Relaxed point defects in Sr2SiO4 (Pnma)

Each is one defect in a periodic cell, named by the atoms that it adds and removes. Nearby atoms may have rearranged, and its site needn't be the most stable one. Unless it was free, the lattice is the bulk crystal's, which may come from another functional.

O in place of one Si atom (O65Si15Sr32, charge -6), loosely relaxed in r2SCAN:
112
Lattice="0 -7.2431 -10.5054 0 7.2431 -10.5054 11.7968 -7.2431 0" pbc="T T T"
O 1.716 -0.467 -19.292
Si 1.031 -1.826 -18.704
Sr 5.681 -3.473 -18.356
Si 10.511 -5.374 -18.084
O 4.184 -1.624 -18.114
O 0.27 1.926 -17.693
O 9.87 -6.725 -17.385
O 9.788 -4.075 -17.38
O 0.941 -1.855 -17.079
O 7.113 -1.912 -16.982
O 6.211 -5.501 -16.806
O 3.906 -4.237 -16.573
Si 4.761 -5.514 -16.028
Sr 3.379 -1.953 -15.973
Sr 0.383 0.222 -15.83
O 2.062 1.934 -15.77
Sr 11.699 -10.823 -15.67
Sr 8.433 -5.436 -15.748
Sr 0.236 3.472 -15.676
Si 7.09 -1.877 -15.362
O 7.862 -0.559 -14.754
O 7.812 -7.667 -14.717
O 7.819 -3.2 -14.679
O 5.552 -1.881 -14.748
O 4.941 -5.492 -14.396
O 10.58 -5.465 -14.393
O 11.588 -8.899 -14.16
O 1.88 -3.25 -14.112
O 2.214 -0.634 -14.046
Si 1.29 -1.846 -13.481
Sr 2.797 1.859 -13.534
Sr 9.374 -8.963 -13.207
Sr 2.554 -5.426 -13.15
Sr 9.302 -1.827 -13.088
Sr 5.785 -0.007 -13.096
Sr 5.974 -7.297 -12.971
Sr 5.974 -3.618 -13.015
Si 10.63 -5.432 -12.767
O 0.409 1.867 -12.264
O 9.81 -11.352 -12.239
O 0.323 -5.361 -12.07
O 9.873 -4.128 -12.091
O 9.952 -6.752 -12.046
O 7.401 -9.05 -11.893
O 1.135 -1.878 -11.848
O 7.216 -1.765 -11.822
O 1.092 5.613 -11.775
O 3.996 -6.773 -11.472
O 3.998 -4.125 -11.491
O 3.855 0.427 -11.356
O 6.277 -5.44 -11.324
O 6.143 1.763 -11.329
O 3.873 3.125 -11.341
Si 4.696 -5.448 -10.789
Si 4.591 1.771 -10.758
Sr 0.226 0.089 -10.588
Sr 0.086 3.671 -10.59
Sr 11.524 -10.766 -10.471
Sr 8.364 1.768 -10.481
Sr 11.787 -14.379 -10.368
Si 7.354 -9.122 -10.269
Sr 3.342 -1.961 -10.3
Sr 8.53 -5.441 -10.154
Si 7.202 -1.762 -10.192
Sr 3.425 -8.978 -10.08
O 5.786 -9.183 -9.881
O 5.648 -1.84 -9.713
O 8.106 -10.404 -9.585
O 7.988 -7.788 -9.557
O 7.99 -3.054 -9.559
O 7.85 -0.441 -9.466
O 10.418 -12.632 -9.211
O 4.605 -5.455 -9.179
O 10.881 -5.41 -9.091
O 4.642 1.761 -9.115
O 1.603 -3.126 -8.967
O 11.339 -8.853 -8.94
O 11.324 -1.842 -8.917
O 1.895 -0.476 -8.774
O 1.753 4.062 -8.807
Si 1.034 -1.775 -8.232
Sr 5.932 -7.333 -8.05
Sr 6.016 -3.649 -7.94
Sr 5.598 -0.234 -7.836
Sr 2.513 1.843 -7.825
Sr 9.25 -9.008 -7.732
Sr 9.236 -1.769 -7.733
Sr 2.649 -4.902 -7.572
Si 10.716 -5.409 -7.458
O 3.955 -2.78 -7.328
O 7.087 -5.533 -7.233
O 9.984 -6.749 -6.864
O 9.966 -4.07 -6.879
O 0.41 1.834 -6.723
O 0.922 -1.848 -6.61
O 7.048 -1.725 -6.476
O 3.93 0.436 -6.092
Sr 8.236 -5.46 -5.296
Sr 3.38 -1.833 -5.324
Sr 11.75 -7.286 -5.21
Si 7.082 -1.766 -4.852
O 7.912 -3.068 -4.302
O 5.576 -1.791 -4.172
O 10.701 -5.476 -3.888
O 5.21 -5.384 -3.73
O 11.512 -9.112 -3.574
O 1.847 -0.334 -3.584
O 2.105 -2.946 -3.43
Si 1.223 -1.694 -2.895
Sr 5.891 -3.626 -2.481
Si 10.618 -5.438 -2.267
O 9.882 -6.764 -1.628

O in place of one Si atom (O65Si15Sr32, charge -5, atomic moments summing to 0.8 μB), loosely relaxed in r2SCAN:
112
Lattice="0 -7.2431 -10.5054 0 7.2431 -10.5054 11.7968 -7.2431 0" pbc="T T T"
Sr 11.677 -7.212 -20.929
O 1.668 -0.428 -19.328
Si 1.022 -1.801 -18.705
Sr 5.636 -3.352 -18.333
Si 10.452 -5.408 -18.088
O 4.155 -1.435 -18.064
O 0.203 1.838 -17.662
O 9.746 -6.735 -17.413
O 9.78 -4.086 -17.379
O 0.933 -1.797 -17.08
O 7.137 -1.825 -16.992
O 6.242 -5.329 -16.779
O 3.859 -4.222 -16.566
Si 4.773 -5.472 -16.047
Sr 3.366 -1.895 -15.933
O 2.024 1.749 -15.772
Sr 11.781 -10.85 -15.684
Sr 8.452 -5.387 -15.695
Sr 0.249 0.181 -15.737
Si 7.107 -1.828 -15.371
O 5.567 -1.87 -14.765
O 7.818 -7.665 -14.738
O 7.849 -3.142 -14.687
O 4.931 -5.521 -14.414
O 10.59 -5.406 -14.378
O 11.567 -8.956 -14.141
O 1.893 -3.26 -14.076
O 2.181 -0.643 -13.993
Si 1.268 -1.871 -13.455
Sr 2.769 1.84 -13.533
Sr 9.356 -8.998 -13.197
Sr 2.578 -5.449 -13.167
Sr 5.98 -3.635 -13.058
Sr 5.826 0.025 -13.144
Sr 9.267 -1.835 -13.041
Sr 6.028 -7.295 -12.919
Si 10.611 -5.418 -12.745
O 9.881 -11.324 -12.186
O 0.39 1.825 -12.223
O 9.908 -6.755 -12.085
O 0.338 -5.433 -12.108
O 9.887 -4.103 -12.055
O 7.371 -9.162 -11.875
O 1.112 -1.903 -11.824
O 7.066 -1.774 -11.772
O 1.11 5.58 -11.783
O 3.997 -6.734 -11.487
O 4.014 -4.085 -11.512
O 3.885 0.501 -11.394
O 6.162 1.81 -11.403
O 3.902 3.195 -11.41
O 6.285 -5.418 -11.315
Si 4.702 -5.411 -10.801
Si 4.623 1.853 -10.809
Sr 0.09 0.027 -10.571
Sr 0.123 3.626 -10.578
Sr 3.34 -1.82 -10.52
Sr 8.368 1.842 -10.52
Sr 11.722 -10.878 -10.443
Si 7.311 -9.141 -10.249
Sr 3.392 -8.925 -10.156
Si 7.104 -1.739 -10.142
Sr 8.468 -5.402 -9.971
O 5.744 -9.036 -9.857
O 8.058 -7.838 -9.596
O 7.929 -10.448 -9.483
O 7.905 -3.012 -9.512
O 5.568 -1.774 -9.536
O 7.817 -0.399 -9.509
O 10.413 -12.643 -9.218
O 4.602 -5.429 -9.19
O 4.686 1.879 -9.165
O 10.923 -5.429 -9.079
O 11.431 -8.991 -8.91
O 1.845 -3.133 -8.894
O 11.312 -1.864 -8.91
O 1.947 -0.49 -8.829
O 1.792 4.106 -8.788
Si 1.145 -1.802 -8.227
Sr 5.983 -7.276 -8.057
Sr 5.902 -3.647 -7.87
Sr 5.911 0.085 -7.908
Sr 2.545 1.814 -7.87
Sr 9.274 -9.062 -7.764
Sr 9.211 -1.828 -7.721
Sr 2.544 -5.402 -7.627
O 7.315 -5.415 -7.55
Si 10.77 -5.436 -7.448
O 10.01 -6.773 -6.874
O 10.033 -4.091 -6.865
O 3.831 -3.558 -6.685
O 0.46 1.781 -6.714
O 1.045 -1.792 -6.601
O 6.951 -1.692 -6.503
O 4.058 0.441 -6.199
Sr 8.276 -5.434 -5.407
Sr 11.71 -7.304 -5.179
Sr 0.311 -3.781 -5.239
Sr 3.372 -1.72 -5.249
Si 7.049 -1.735 -4.876
O 7.867 -3.066 -4.371
O 7.859 -7.746 -4.246
O 5.56 -1.736 -4.159
O 10.658 -5.441 -3.901
O 5.185 -5.413 -3.839
O 11.488 -9.132 -3.56
O 1.847 -0.369 -3.595
O 2.091 -2.969 -3.477
Si 1.208 -1.729 -2.904
Sr 5.88 -3.633 -2.599
Si 10.616 -5.427 -2.277
O 9.849 -6.747 -1.655
